Relaxed structures: H2Cd2O3

One point defect at a time was put into a sheet of H2Cd2O3: H vacancy; O vacancy (6-fold site). The perfect cell has 28 atoms. Its lattice was held, and the atoms relaxed.

A sheet of H2Cd2O3, relaxed in r2SCAN:
28
Lattice="6.8614 0 0 -3.4307 5.9421 0 0 0 19.9659" pbc="T T F"
H 0 1.981 6.566
H 3.431 1.981 6.566
H -1.715 4.952 6.566
H 1.715 4.952 6.566
O 0 1.981 7.525
O 3.431 1.981 7.525
O -1.715 4.952 7.525
O 1.715 4.952 7.525
Cd 1.715 0.99 8.663
Cd 5.146 0.99 8.663
Cd 0 3.961 8.663
Cd 3.431 3.961 8.663
O 0 0 9.983
O 3.431 0 9.983
O -1.715 2.971 9.983
O 1.715 2.971 9.983
Cd 0 1.981 11.303
Cd 3.431 1.981 11.303
Cd -1.715 4.952 11.303
Cd 1.715 4.952 11.303
O 1.715 0.99 12.441
O 5.146 0.99 12.441
O 0 3.961 12.441
O 3.431 3.961 12.441
H 1.715 0.99 13.4
H 5.146 0.99 13.4
H 0 3.961 13.4
H 3.431 3.961 13.4

A sheet of H2Cd2O3, relaxed in PBEsol:
28
Lattice="6.8508 0 0 -3.4254 5.9329 0 0 0 19.9659" pbc="T T F"
H 0 1.978 6.578
H 3.425 1.978 6.578
H -1.713 4.944 6.578
H 1.713 4.944 6.578
O 0 1.978 7.547
O 3.425 1.978 7.547
O -1.713 4.944 7.547
O 1.713 4.944 7.547
Cd 1.713 0.989 8.671
Cd 5.138 0.989 8.671
Cd 0 3.955 8.671
Cd 3.425 3.955 8.671
O 0 0 9.983
O 3.425 0 9.983
O -1.713 2.966 9.983
O 1.713 2.966 9.983
Cd 0 1.978 11.295
Cd 3.425 1.978 11.295
Cd -1.713 4.944 11.295
Cd 1.713 4.944 11.295
O 1.713 0.989 12.419
O 5.138 0.989 12.419
O 0 3.955 12.419
O 3.425 3.955 12.419
H 1.713 0.989 13.388
H 5.138 0.989 13.388
H 0 3.955 13.388
H 3.425 3.955 13.388

A sheet of H2Cd2O3, relaxed in r2SCAN+D4:
28
Lattice="6.8382 0 0 -3.4191 5.922 0 0 0 19.9659" pbc="T T F"
H 0 1.974 6.563
H 3.419 1.974 6.563
H -1.71 4.935 6.563
H 1.71 4.935 6.563
O 0 1.974 7.522
O 3.419 1.974 7.522
O -1.71 4.935 7.522
O 1.71 4.935 7.522
Cd 1.71 0.987 8.663
Cd 5.129 0.987 8.663
Cd 0 3.948 8.663
Cd 3.419 3.948 8.663
O 0 0 9.983
O 3.419 0 9.983
O -1.71 2.961 9.983
O 1.71 2.961 9.983
Cd 0 1.974 11.303
Cd 3.419 1.974 11.303
Cd -1.71 4.935 11.303
Cd 1.71 4.935 11.303
O 1.71 0.987 12.444
O 5.129 0.987 12.444
O 0 3.948 12.444
O 3.419 3.948 12.444
H 1.71 0.987 13.403
H 5.129 0.987 13.403
H 0 3.948 13.403
H 3.419 3.948 13.403

A neutral H vacancy in a sheet of H2Cd2O3, 28-atom cell, spin-polarized, relaxed in r2SCAN:
27
Lattice="6.8614 0 0 -3.4307 5.9421 0 0 0 19.9659" pbc="T T F"
H 1.715 4.952 6.522
H -0.014 1.989 6.59
H 3.445 1.989 6.59
H -1.715 4.935 6.59
O -0.007 1.985 7.549
O 3.438 1.985 7.549
O -1.715 4.944 7.549
O 1.715 4.952 7.482
Cd 1.715 0.99 8.696
Cd 5.146 0.978 8.666
Cd 0.011 3.968 8.666
Cd 3.42 3.968 8.666
O 1.715 3.004 9.944
O 0.029 5.926 9.944
O 3.402 5.926 9.944
O -1.715 2.971 10.061
Cd 0.026 1.966 11.344
Cd 3.404 1.966 11.344
Cd -1.715 4.982 11.344
Cd 1.715 4.952 11.32
O 1.715 0.99 12.294
O 5.146 0.991 12.424
O 0 3.961 12.424
O 3.431 3.961 12.424
H 5.146 0.975 13.384
H 0.014 3.969 13.384
H 3.417 3.969 13.384

A neutral H vacancy in a sheet of H2Cd2O3, 28-atom cell, spin-polarized, relaxed in PBEsol:
27
Lattice="6.8508 0 0 -3.4254 5.9329 0 0 0 19.9659" pbc="T T F"
H 1.713 4.944 6.526
H -0.016 1.987 6.603
H 3.442 1.987 6.603
H -1.713 4.925 6.603
O 1.713 4.944 7.496
O -0.008 1.982 7.573
O 3.433 1.982 7.573
O -1.713 4.935 7.573
Cd 1.713 0.989 8.707
Cd 5.138 0.975 8.673
Cd 0.012 3.962 8.673
Cd 3.414 3.962 8.673
O 1.713 3.004 9.937
O 0.032 5.914 9.937
O 3.393 5.914 9.937
O -1.713 2.966 10.068
Cd 0.028 1.961 11.337
Cd 3.397 1.961 11.337
Cd 1.713 4.944 11.315
Cd -1.713 4.977 11.337
O 1.713 0.989 12.269
O 5.138 0.989 12.402
O 0 3.955 12.402
O 3.426 3.955 12.402
H 5.138 0.971 13.372
H 0.015 3.964 13.372
H 3.41 3.964 13.372

A neutral H vacancy in a sheet of H2Cd2O3, 28-atom cell, spin-polarized, relaxed in r2SCAN+D4:
27
Lattice="6.8382 0 0 -3.4191 5.922 0 0 0 19.9659" pbc="T T F"
H 1.71 4.935 6.522
H -0.016 1.983 6.587
H 3.435 1.983 6.587
H -1.71 4.917 6.587
O -0.007 1.978 7.546
O 3.426 1.978 7.546
O -1.71 4.927 7.546
O 1.71 4.935 7.481
Cd 1.71 0.987 8.694
Cd 5.129 0.976 8.667
Cd 0.01 3.954 8.667
Cd 3.409 3.954 8.667
O 1.71 2.992 9.945
O 0.027 5.906 9.945
O 3.392 5.906 9.945
O -1.71 2.961 10.06
Cd 0.026 1.959 11.343
Cd 3.393 1.959 11.343
Cd 1.71 4.935 11.318
Cd -1.71 4.966 11.343
O 1.71 0.987 12.303
O 5.129 0.988 12.427
O -0.001 3.948 12.427
O 3.42 3.948 12.427
H 5.129 0.971 13.386
H 0.014 3.956 13.386
H 3.405 3.956 13.386

A neutral O vacancy (6-fold site) in a sheet of H2Cd2O3, 28-atom cell, relaxed in r2SCAN:
27
Lattice="6.8614 0 0 -3.4307 5.9421 0 0 0 19.9659" pbc="T T F"
H 0 1.922 6.56
H 3.431 1.981 6.618
H -1.766 4.981 6.56
H 1.766 4.981 6.56
O 0 1.965 7.522
O -1.729 4.96 7.522
O 1.729 4.96 7.522
O 3.431 1.981 7.578
Cd 0 3.961 8.631
Cd 1.705 0.985 8.702
Cd 5.156 0.985 8.702
Cd 3.431 3.973 8.702
O 3.431 0 9.983
O -1.715 2.971 9.983
O 1.715 2.971 9.983
Cd 0 1.969 11.264
Cd 3.431 1.981 11.335
Cd -1.725 4.958 11.264
Cd 1.725 4.958 11.264
O 1.702 0.983 12.444
O 5.16 0.983 12.444
O 0 3.961 12.388
O 3.431 3.977 12.444
H 0 3.961 13.348
H 1.664 0.961 13.405
H 5.197 0.961 13.405
H 3.431 4.02 13.405

A neutral O vacancy (6-fold site) in a sheet of H2Cd2O3, 28-atom cell, relaxed in PBEsol:
27
Lattice="6.8508 0 0 -3.4254 5.9329 0 0 0 19.9659" pbc="T T F"
H 0 1.906 6.578
H 3.425 1.978 6.623
H -1.775 4.98 6.578
H 1.775 4.98 6.578
O 0 1.957 7.55
O 3.425 1.978 7.593
O -1.73 4.954 7.55
O 1.73 4.954 7.55
Cd 0 3.955 8.637
Cd 1.707 0.986 8.712
Cd 5.143 0.986 8.712
Cd 3.425 3.961 8.712
O 3.425 0 9.983
O -1.713 2.966 9.983
O 1.713 2.966 9.983
Cd 0 1.972 11.254
Cd 3.425 1.978 11.329
Cd -1.718 4.947 11.254
Cd 1.718 4.947 11.254
O 1.695 0.979 12.416
O 5.156 0.979 12.416
O 0 3.955 12.373
O 3.425 3.976 12.416
H 0 3.955 13.343
H 1.651 0.953 13.387
H 5.2 0.953 13.387
H 3.425 4.027 13.387

A neutral O vacancy (6-fold site) in a sheet of H2Cd2O3, 28-atom cell, relaxed in r2SCAN+D4:
27
Lattice="6.8382 0 0 -3.4191 5.922 0 0 0 19.9659" pbc="T T F"
H 0 1.918 6.557
H 3.419 1.974 6.622
H -1.758 4.963 6.557
H 1.758 4.963 6.557
O 0 1.959 7.518
O -1.722 4.942 7.518
O 1.722 4.942 7.518
O 3.419 1.974 7.582
Cd 0 3.948 8.633
Cd 1.696 0.979 8.704
Cd 5.142 0.979 8.704
Cd 3.419 3.964 8.704
O 3.419 0 9.983
O -1.71 2.961 9.983
O 1.71 2.961 9.983
Cd 0 1.958 11.262
Cd 3.419 1.974 11.333
Cd -1.723 4.943 11.262
Cd 1.723 4.943 11.262
O 1.697 0.98 12.448
O 5.141 0.98 12.448
O 0 3.948 12.384
O 3.419 3.963 12.448
H 0 3.948 13.344
H 1.661 0.959 13.408
H 5.177 0.959 13.408
H 3.419 4.004 13.408
